Relaxed surfaces of MgLiIn3As4 (P-4m2)

Miller indices refer to the conventional cell with roughly a = 4.3 Å, c = 12.2 Å. A slab's termination, or an adsorbate's site, needn't be the most stable one. Unless it was free, the lattice is the bulk crystal's, which may come from another functional.

A (114) slab (20 As, 15 In, 5 Li and 5 Mg atoms), relaxed in r2SCAN+rVV10:
45
Lattice="6.1072 0 0 0 17.2577 0 0 0 23.0163" pbc="T T F"
As 1.378 4.315 6.936
As 1.403 8.556 6.906
Li 0.015 14.9 6.893
As 1.286 0.017 6.959
As 1.76 13.036 7.167
In 2.613 2.14 7.653
In 2.705 6.432 7.691
In 2.711 10.664 7.651
Mg 2.819 15.355 7.692
In 0.064 4.279 9.249
In 0.112 0.008 9.337
As 4.624 2.126 9.342
In 0.139 8.597 9.257
As 4.743 10.814 9.344
Mg 0.214 12.952 9.277
Li 3.256 12.972 9.331
As 4.753 15.081 9.326
As 4.683 6.456 9.385
In 3.127 2.145 11.508
As 1.566 4.277 11.465
In 3.128 6.422 11.526
As 1.632 8.648 11.509
Li 0.105 10.774 11.508
Mg 3.207 10.774 11.508
As 1.632 12.9 11.507
In 3.128 15.126 11.49
As 1.566 0.013 11.552
As 4.683 15.092 13.632
As 4.624 2.165 13.675
In 0.112 4.283 13.679
As 4.753 6.467 13.69
Mg 0.214 8.597 13.739
Li 3.256 8.576 13.685
As 4.743 10.734 13.673
In 0.064 0.011 13.768
In 0.139 12.951 13.759
Mg 2.819 6.193 15.324
In 2.705 15.116 15.326
In 2.613 2.15 15.363
In 2.711 10.884 15.365
As 1.76 8.513 15.85
As 1.286 4.274 16.057
Li 0.015 6.648 16.123
As 1.403 12.992 16.11
As 1.378 17.233 16.08

A (100) slab (12 As, 9 In, 3 Li and 3 Mg atoms), relaxed in r2SCAN+rVV10 with the first 9 atoms held:
27
Lattice="4.3184 0 0 0 12.1918 0 0 0 25.136" pbc="T T F"
Mg 0 0 11.488
As 2.159 1.49 11.488
In 0 6.096 11.488
As 2.159 7.608 11.488
Li 2.159 0 13.648
In 2.159 3.075 13.648
As 0 4.584 13.648
In 2.159 9.117 13.648
As 0 10.701 13.648
As 2.159 7.774 6.957
As 2.159 1.605 7.063
Mg 0 0.356 7.332
In 0 6.505 7.69
Li 2.159 0.003 9.219
In 2.159 3.019 9.206
In 2.159 9.113 9.244
As 0 10.705 9.283
As 0 4.535 9.399
As 2.159 7.55 15.785
As 2.159 1.413 15.877
In 0 6.018 15.862
Mg 0 12.119 15.89
In 2.159 3.524 17.389
In 2.159 9.446 17.509
Li 2.159 0.173 18.202
As 0 4.755 18.199
As 0 10.768 18.265

A (101) slab (12 As, 9 In, 3 Li and 3 Mg atoms), relaxed in r2SCAN+rVV10 with the first 11 atoms held:
27
Lattice="4.3184 0 0 0 12.934 0 0 0 26.03" pbc="T T F"
As 2.159 5.729 10.719
In 2.159 0.735 11.241
As 0 2.158 11.745
Mg 0 10.05 12.249
As 2.159 11.455 12.747
In 2.159 6.431 13.258
As 0 7.924 13.787
In 0 2.862 14.285
Li 2.159 9.329 14.285
As 2.159 4.287 14.789
In 2.159 12.228 15.311
As 0 3.95 7.491
In 2.159 2.527 7.773
Mg 0 11.769 8.227
As 2.159 0.045 8.557
As 0 9.475 9.443
In 2.159 7.99 9.569
In 0 4.284 10.144
Li 2.159 10.944 10.269
As 0 0.715 15.738
Mg 0 8.659 16.344
As 2.159 10.075 16.742
In 2.159 5.191 17.427
In 0 2.11 17.97
As 0 6.64 18.014
Li 2.159 8.137 18.535
As 2.159 3.05 19.043

A (001) slab (8 As, 6 In, 2 Li and 2 Mg atoms), relaxed in r2SCAN+rVV10:
18
Lattice="6.1072 0 0 0 6.1072 0 0 0 26.5318" pbc="T T F"
In 0 0 8.412
As 1.757 1.757 8.562
As 4.35 4.35 8.562
In 3.054 0 10.173
In 0 3.054 10.173
As 4.598 1.509 11.778
As 1.509 4.598 11.778
Mg 3.054 3.054 13.228
Mg 0 0 13.304
Li 3.054 0 13.266
Li 0 3.054 13.266
As 1.544 1.544 14.754
As 4.563 4.563 14.754
In 3.054 0 16.359
In 0 3.054 16.359
As 4.811 1.297 17.969
As 1.297 4.811 17.969
In 3.054 3.054 18.119
